Relaxed crystal structures

AgAsO2 (Pna21), relaxed in r2SCAN:
{"group": "Pna2_1", "cell": {"a": 4.608, "b": 5.347, "c": 9.779}, "sites": [["Ag", "4a", 0.1879, 0.0114, 0.94], ["As", "4a", 0.1703, 0.4543, 0.687], ["O", "4a", 0.2124, 0.6273, 0.2009], ["O", "4a", 0.28, 0.047, 0.3511]]}
